Relaxed crystal structures

Dy3NiGe2 (Pnma), relaxed in r2SCAN:
{"group": "Pnma", "cell": {"a": 11.345, "b": 4.141, "c": 11.275}, "sites": [["Dy", "4c", 0.0588, 0.25, 0.1274], ["Dy", "4c", 0.2197, 0.25, 0.8029], ["Dy", "4c", 0.381, 0.25, 0.0559], ["Ni", "4c", 0.1287, 0.25, 0.3664], ["Ge", "4c", 0.3066, 0.25, 0.4954], ["Ge", "4c", 0.4812, 0.25, 0.8126]]}

Ni2Ga3Ge (Pnma), relaxed in r2SCAN:
{"group": "Pnma", "cell": {"a": 15.9, "b": 3.97, "c": 5.635}, "sites": [["Ni", "4c", 0.0648, 0.25, 0.2477], ["Ni", "4c", 0.3103, 0.25, 0.2568], ["Ge", "4c", 0.1879, 0.25, 0.0025], ["Ga", "4c", 0.1851, 0.25, 0.5077], ["Ga", "4c", 0.4388, 0.25, 0.003], ["Ga", "4c", 0.4385, 0.25, 0.498]]}

Pt2Ga3Ge (Pnma), relaxed in r2SCAN:
{"group": "Pnma", "cell": {"a": 16.876, "b": 4.208, "c": 5.959}, "sites": [["Pt", "4c", 0.0629, 0.25, 0.2505], ["Pt", "4c", 0.3118, 0.25, 0.2567], ["Ge", "4c", 0.1879, 0.25, 0.006], ["Ga", "4c", 0.185, 0.25, 0.5076], ["Ga", "4c", 0.4381, 0.25, 0.0037], ["Ga", "4c", 0.4384, 0.25, 0.4995]]}

Ni2Al3Ge (Pnma), relaxed in r2SCAN:
{"group": "Pnma", "cell": {"a": 15.858, "b": 3.966, "c": 5.62}, "sites": [["Ni", "4c", 0.0645, 0.25, 0.2461], ["Ni", "4c", 0.3107, 0.25, 0.2485], ["Ge", "4c", 0.187, 0.25, -0.0038], ["Al", "4c", 0.1865, 0.25, 0.5022], ["Al", "4c", 0.4397, 0.25, -0.0006], ["Al", "4c", 0.4366, 0.25, 0.4958]]}

Pt2Al3Ge (Pnma), relaxed in r2SCAN:
{"group": "Pnma", "cell": {"a": 16.701, "b": 4.168, "c": 5.914}, "sites": [["Pt", "4c", 0.0626, 0.25, 0.2484], ["Pt", "4c", 0.3126, 0.25, 0.2446], ["Ge", "4c", 0.1867, 0.25, -0.0027], ["Al", "4c", 0.1863, 0.25, 0.5002], ["Al", "4c", 0.4398, 0.25, -0.0003], ["Al", "4c", 0.4368, 0.25, 0.4953]]}

Ni2Al2GeSi (Pnma), relaxed in r2SCAN:
{"group": "Pnma", "cell": {"a": 15.667, "b": 3.916, "c": 5.528}, "sites": [["Ni", "4c", 0.0594, 0.25, 0.2657], ["Ni", "4c", 0.3149, 0.25, 0.2441], ["Ge", "4c", 0.1857, 0.25, 0.0031], ["Al", "4c", 0.188, 0.25, 0.4986], ["Si", "4c", 0.4382, 0.25, 0.0018], ["Al", "4c", 0.4368, 0.25, 0.5041]]}

Pd2Al2GeSi (Pnma), relaxed in r2SCAN:
{"group": "Pnma", "cell": {"a": 16.575, "b": 4.144, "c": 5.813}, "sites": [["Pd", "4c", 0.0582, 0.25, 0.2641], ["Pd", "4c", 0.3155, 0.25, 0.241], ["Ge", "4c", 0.1848, 0.25, 0.0042], ["Al", "4c", 0.1892, 0.25, 0.4954], ["Si", "4c", 0.4376, 0.25, -0.0003], ["Al", "4c", 0.4364, 0.25, 0.5049]]}

Pt2GaAl2Ge (Pnma), relaxed in r2SCAN:
{"group": "Pnma", "cell": {"a": 16.738, "b": 4.179, "c": 5.907}, "sites": [["Pt", "4c", 0.0631, 0.25, 0.2431], ["Pt", "4c", 0.3113, 0.25, 0.2488], ["Ge", "4c", 0.187, 0.25, -0.0017], ["Al", "4c", 0.1867, 0.25, 0.5016], ["Ga", "4c", 0.4394, 0.25, 0.0023], ["Al", "4c", 0.4366, 0.25, 0.4971]]}

Pt2ZnAlGeSi (Pnma), relaxed in r2SCAN:
{"group": "Pnma", "cell": {"a": 16.765, "b": 4.162, "c": 5.779}, "sites": [["Pt", "4c", 0.0568, 0.25, 0.2664], ["Pt", "4c", 0.32, 0.25, 0.2528], ["Ge", "4c", 0.1864, 0.25, 0.0103], ["Zn", "4c", 0.1899, 0.25, 0.4968], ["Si", "4c", 0.436, 0.25, 0.0022], ["Al", "4c", 0.4393, 0.25, 0.5089]]}

Pt2ZnGa2Ge (Pnma), relaxed in r2SCAN:
{"group": "Pnma", "cell": {"a": 16.798, "b": 4.215, "c": 5.892}, "sites": [["Pt", "4c", 0.0623, 0.25, 0.2525], ["Pt", "4c", 0.3127, 0.25, 0.2774], ["Ge", "4c", 0.1914, 0.25, 0.0185], ["Zn", "4c", 0.1831, 0.25, 0.523], ["Ga", "4c", 0.4347, 0.25, 0.0074], ["Ga", "4c", 0.4402, 0.25, 0.5078]]}

Pt2ZnGa2Ge (Pnma), relaxed in revTPSS:
{"group": "Pnma", "cell": {"a": 16.777, "b": 4.197, "c": 5.862}, "sites": [["Pt", "4c", 0.0624, 0.25, 0.2559], ["Pt", "4c", 0.3124, 0.25, 0.2851], ["Ge", "4c", 0.1918, 0.25, 0.0255], ["Zn", "4c", 0.1827, 0.25, 0.5285], ["Ga", "4c", 0.4332, 0.25, 0.0107], ["Ga", "4c", 0.4414, 0.25, 0.5092]]}
